Relaxed point defects in MgSiAs2 (I-42d)

Each is one defect in a periodic cell, named by the atoms that it adds and removes. Nearby atoms may have rearranged, and its site needn't be the most stable one. Unless it was free, the lattice is the bulk crystal's, which may come from another functional.

Ga in place of one Mg atom (As24GaMg11Si12, charge -1), relaxed in r2SCAN:
48
Lattice="-8.8759 2.9586 -5.3446 -2.9586 8.8759 5.3446 2.9586 8.8759 -5.3446" pbc="T T T"
Mg -5.863 8.91 -8.068
As -7.382 7.199 -6.752
As -4.447 10.581 -6.663
As -7.397 13.124 -6.648
Si -5.986 5.87 -5.392
Mg -2.956 8.89 -5.341
Si -5.938 11.827 -5.32
Mg -8.868 14.808 -5.291
Mg -2.948 14.789 -5.22
As -7.334 4.325 -4.157
As -4.682 7.362 -4.085
As 1.333 7.479 -4.031
As -7.221 10.327 -4.001
As -1.268 10.419 -4.031
As -7.121 16.255 -3.987
As -4.648 13.272 -3.947
Mg -8.903 5.881 -2.751
Si -5.991 2.963 -2.736
Mg -2.991 5.933 -2.705
Si -5.923 8.813 -2.704
Si 0.029 8.937 -2.717
Mg -8.917 11.802 -2.651
Mg -2.941 11.822 -2.61
Si -5.912 14.767 -2.642
Mg -2.887 17.798 -2.552
As -4.583 4.332 -1.394
As -7.307 7.467 -1.354
As -1.486 7.641 -1.399
As -4.469 10.104 -1.344
As -7.414 13.5 -1.332
As -1.446 13.557 -1.305
As -4.43 16.054 -1.306
As -1.514 1.824 -1.213
As -10.247 10.077 -1.19
Mg -0.016 5.926 -0.071
Si -3.058 3.13 -0.044
Si -8.726 8.763 -0.005
Si -2.98 8.854 -0.008
Mg -5.933 11.807 0.006
Si -2.93 14.818 0.018
As -1.712 4.503 1.347
As -1.713 10.346 1.336
As -4.227 13.324 1.326
As -4.205 7.425 1.411
As -7.567 10.314 1.397
Si -2.898 5.968 2.735
Si -2.988 11.837 2.668
Ga -3.06 8.786 4.982

Ga in place of one Mg atom (As24GaMg11Si12, atomic moments summing to 0.4 μB), relaxed in r2SCAN:
48
Lattice="-8.8759 2.9586 -5.3446 -2.9586 8.8759 5.3446 2.9586 8.8759 -5.3446" pbc="T T T"
Mg -5.882 8.876 -7.991
Si -3.002 11.812 -8.029
Mg -5.951 14.796 -8.028
As -7.408 7.169 -6.699
As -4.438 10.565 -6.634
As -7.391 13.112 -6.649
Si -5.968 5.872 -5.37
Mg -2.972 8.857 -5.297
Si -5.926 11.837 -5.319
Mg -8.867 14.821 -5.336
Mg -2.976 14.794 -5.338
As -7.298 4.364 -4.05
As -4.697 7.343 -4.017
As 1.359 7.45 -4.019
As -7.207 10.34 -4.01
As -1.253 10.374 -4.017
As -4.65 13.312 -3.98
As -7.167 16.282 -3.993
Mg -2.972 5.907 -2.686
Si -5.938 8.847 -2.689
Si 0.035 8.917 -2.695
Mg -8.885 11.838 -2.685
Mg -2.95 11.835 -2.67
Si -5.917 14.794 -2.662
Mg -2.952 17.752 -2.655
As -4.501 4.257 -1.361
As -1.469 7.618 -1.39
As -4.449 10.126 -1.361
As -1.469 1.69 -1.28
As -7.391 7.577 -1.341
As -10.352 10.159 -1.283
As -7.404 13.516 -1.336
As -1.465 13.545 -1.344
As -4.441 16.066 -1.306
Si -2.993 3.012 -0.023
Mg -0.015 5.919 -0.033
Si -8.84 8.857 0.002
Si -2.958 8.871 -0.035
Mg -5.906 11.836 -0.007
Si -2.923 14.814 -0.009
As -1.704 4.469 1.337
As -4.229 7.413 1.322
As -1.684 10.351 1.303
As -4.197 13.325 1.34
As -7.6 10.356 1.351
Si -2.966 5.95 2.665
Si -2.95 11.808 2.656
Ga -2.975 8.855 5.221

Ga in place of one Mg atom (As48GaMg23Si24, charge +1), relaxed in r2SCAN:
96
Lattice="-5.9172 5.9172 -10.6891 -8.8759 -8.8759 -5.3446 -8.8759 8.8759 5.3446" pbc="T T T"
As -13.19 -1.525 -14.709
Mg -14.815 0.016 -13.32
As -13.328 -4.232 -11.997
As -19.294 1.744 -12.036
As -13.299 1.686 -12.008
Si -14.792 -2.953 -10.66
Mg -17.787 0.039 -10.69
Si -14.797 2.953 -10.69
Si -8.838 2.992 -10.734
Mg -17.741 5.92 -10.681
Mg -11.837 5.91 -10.683
Mg -11.807 0.029 -10.644
As -16.058 1.476 -9.359
As -13.535 4.433 -9.355
As -7.524 4.487 -9.367
As -10.155 -4.475 -9.335
As -13.518 -1.475 -9.338
As -10.08 1.544 -9.341
As -19.46 4.451 -9.344
As -16.048 7.407 -9.348
As -10.131 7.385 -9.338
Mg -11.823 -2.959 -8.013
Si -14.794 0.001 -8.016
Si -8.864 0.007 -8.015
Mg -5.897 2.939 -7.983
Mg -17.749 2.954 -8.024
Mg -11.83 2.97 -8.021
Si -20.743 5.89 -8.002
Si -14.794 5.916 -8.017
Si -8.845 5.948 -7.998
Mg -17.757 8.854 -8.007
Mg -11.845 8.878 -8.018
As -10.303 -7.276 -6.668
As -16.257 -1.28 -6.683
As -10.35 -1.257 -6.687
As -13.307 1.269 -6.699
As -7.402 1.267 -6.666
As -10.318 4.638 -6.691
As -16.281 4.651 -6.687
As -19.267 7.18 -6.674
As -13.302 7.17 -6.69
As -16.259 10.572 -6.697
As -7.397 7.201 -6.641
Mg -14.756 -2.992 -5.384
Si -11.838 0.005 -5.355
Mg -14.783 2.961 -5.368
Si -11.814 5.91 -5.358
Mg -14.795 8.854 -5.357
Mg -8.88 -2.955 -5.346
Si -5.914 -0.006 -5.346
Mg -8.873 2.952 -5.31
Si -17.776 5.891 -5.346
Si -11.877 11.87 -5.31
Ga -14.789 14.79 -5.342
As -10.566 -4.437 -3.989
As -13.1 -1.491 -4.032
As -7.186 -1.478 -4.007
As -16.482 1.463 -4.043
As -10.576 1.465 -3.998
As -4.656 1.475 -4.006
As -13.086 4.43 -4.025
As -7.171 4.438 -3.98
As -16.509 7.386 -4.024
As -10.57 7.401 -4.019
As -13.119 10.348 -4.012
Si -5.929 -2.97 -2.676
Si -11.846 -2.944 -2.666
Mg -14.775 0.017 -2.714
Mg -8.872 0.006 -2.656
Mg -2.971 -0.03 -2.706
Si -17.719 2.926 -2.683
Si -5.906 2.947 -2.657
Si -11.831 2.957 -2.673
Mg -14.792 5.912 -2.703
Mg -8.882 5.924 -2.672
Si -11.84 8.867 -2.677
As -4.441 -1.692 -1.353
As -16.281 4.217 -1.352
As -10.358 10.138 -1.356
As -10.356 -1.694 -1.335
As -13.313 1.677 -1.342
As -7.391 1.704 -1.312
As -10.362 4.23 -1.337
As -4.361 4.164 -1.349
As -13.323 7.6 -1.344
Si -14.831 2.919 -0.04
Si -2.916 2.917 0.041
Si -8.878 2.981 0.007
Mg -11.88 5.875 -0.001
Si -8.879 8.863 -0.031
Mg -11.837 11.814 -0.002
As -7.599 4.469 1.342
As -10.161 7.388 1.294
As -13.582 4.366 1.354
Si -8.903 5.945 2.657
As -7.446 7.272 4.016

Ga in place of one Mg atom (As24GaMg11Si12, charge +1), relaxed in HSE06:
48
Lattice="-8.8759 2.9586 -5.3446 -2.9586 8.8759 5.3446 2.9586 8.8759 -5.3446" pbc="T T T"
Mg -5.899 8.863 -7.984
Si -2.98 11.784 -7.993
Mg -5.957 14.813 -8.014
As -7.412 7.169 -6.675
As -7.385 13.114 -6.655
As -4.44 10.54 -6.63
Si -5.952 5.88 -5.373
Mg -8.867 14.821 -5.35
Mg -2.991 8.828 -5.275
Ga 2.952 8.877 -5.345
Si -5.917 11.838 -5.337
Si 0.004 11.811 -5.333
Si -5.954 17.789 -5.327
As -7.254 4.375 -4.013
As -4.732 7.334 -3.965
As 1.337 7.443 -4.024
As -7.179 10.346 -4.019
As -1.249 10.338 -4.003
As -4.663 13.33 -4.009
As -7.178 16.284 -3.992
Mg -2.955 5.904 -2.687
Si -5.946 8.879 -2.662
Si 0.031 8.905 -2.664
Mg -2.964 11.839 -2.698
Mg -8.859 11.861 -2.716
Si -5.914 14.801 -2.661
Mg -2.979 17.723 -2.713
As -4.421 4.197 -1.355
As -1.464 7.603 -1.38
As -4.438 10.146 -1.356
As -1.476 13.534 -1.36
As -1.441 1.619 -1.328
As -7.458 7.648 -1.341
As -10.41 10.232 -1.331
As -7.398 13.52 -1.339
As -4.441 16.073 -1.312
Si -2.944 8.881 -0.052
Mg -5.935 5.922 -0.037
Mg -0.009 5.922 -0.01
Mg -5.889 11.859 -0.004
Si -2.924 14.808 -0.033
As -1.712 4.462 1.333
As -4.221 7.408 1.278
As -7.62 10.379 1.327
As -1.685 10.354 1.292
As -4.169 13.33 1.351
Si -3 5.947 2.65
Si -2.921 11.804 2.659

Ga in place of one Mg atom (As24GaMg11Si12, atomic moments summing to 0.4 μB), relaxed in HSE06:
48
Lattice="-8.8759 2.9586 -5.3446 -2.9586 8.8759 5.3446 2.9586 8.8759 -5.3446" pbc="T T T"
Mg -5.883 8.88 -8.006
Si -3.006 11.816 -8.026
Mg -5.952 14.794 -8.033
As -7.405 7.176 -6.703
As -4.44 10.563 -6.638
As -7.392 13.113 -6.647
Si -5.968 5.873 -5.381
Mg -2.972 8.858 -5.3
Si -5.926 11.834 -5.325
Mg -8.868 14.816 -5.325
Mg -2.973 14.791 -5.333
As -7.286 4.37 -4.052
As -4.71 7.347 -4.026
As 1.346 7.454 -4.027
As -7.195 10.338 -4.007
As -1.251 10.374 -4.015
As -4.662 13.31 -3.982
As -7.156 16.277 -3.989
Mg -2.977 5.912 -2.694
Si -5.935 8.846 -2.681
Si 0.036 8.919 -2.693
Mg -8.885 11.836 -2.689
Mg -2.954 11.834 -2.67
Si -5.915 14.79 -2.655
Mg -2.951 17.752 -2.657
As -4.495 4.252 -1.363
As -1.468 7.619 -1.395
As -4.448 10.125 -1.357
As -1.471 1.696 -1.283
As -7.393 7.577 -1.339
As -10.35 10.156 -1.284
As -7.403 13.514 -1.337
As -1.466 13.54 -1.338
As -4.439 16.062 -1.306
Si -2.991 3.009 -0.02
Mg -0.014 5.923 -0.031
Si -8.841 8.857 0.004
Si -2.956 8.868 -0.039
Mg -5.905 11.836 -0.002
Si -2.923 14.813 -0.01
As -1.712 4.473 1.338
As -4.217 7.412 1.326
As -1.698 10.348 1.306
As -4.189 13.327 1.344
As -7.607 10.358 1.354
Si -2.967 5.948 2.675
Si -2.949 11.811 2.662
Ga -2.972 8.861 5.22

Ga in place of one Mg atom (As24GaMg11Si12, charge -1), relaxed in HSE06:
48
Lattice="-8.8759 2.9586 -5.3446 -2.9586 8.8759 5.3446 2.9586 8.8759 -5.3446" pbc="T T T"
Mg -5.869 8.909 -8.076
As -7.379 7.201 -6.745
As -4.444 10.578 -6.671
As -7.399 13.124 -6.644
Si -5.983 5.87 -5.39
Mg -2.955 8.891 -5.34
Si -5.935 11.822 -5.33
Mg -8.872 14.806 -5.283
Mg -2.945 14.789 -5.227
As -7.325 4.32 -4.166
As -4.691 7.367 -4.082
As 1.316 7.479 -4.033
As -7.208 10.333 -3.996
As -1.256 10.415 -4.028
As -4.661 13.274 -3.956
As -7.11 16.255 -3.988
Mg -8.901 5.873 -2.759
Si -5.993 2.966 -2.738
Mg -2.989 5.935 -2.709
Si -5.92 8.82 -2.695
Si 0.028 8.933 -2.706
Mg -8.917 11.804 -2.649
Mg -2.942 11.826 -2.62
Si -5.91 14.767 -2.638
Mg -2.886 17.8 -2.56
As -4.579 4.327 -1.399
As -7.307 7.464 -1.363
As -1.484 7.641 -1.392
As -4.466 10.113 -1.341
As -7.411 13.502 -1.33
As -1.45 13.555 -1.301
As -4.428 16.057 -1.31
As -1.526 1.836 -1.211
As -10.234 10.064 -1.193
Mg -0.013 5.927 -0.059
Si -3.063 3.132 -0.039
Si -8.719 8.756 -0.009
Si -2.981 8.855 -0.012
Mg -5.935 11.809 0.016
Si -2.933 14.82 0.014
As -1.729 10.344 1.342
As -4.214 13.323 1.33
As -1.721 4.502 1.351
As -4.193 7.425 1.412
As -7.582 10.312 1.395
Si -2.902 5.966 2.743
Si -2.987 11.839 2.681
Ga -3.068 8.779 4.962
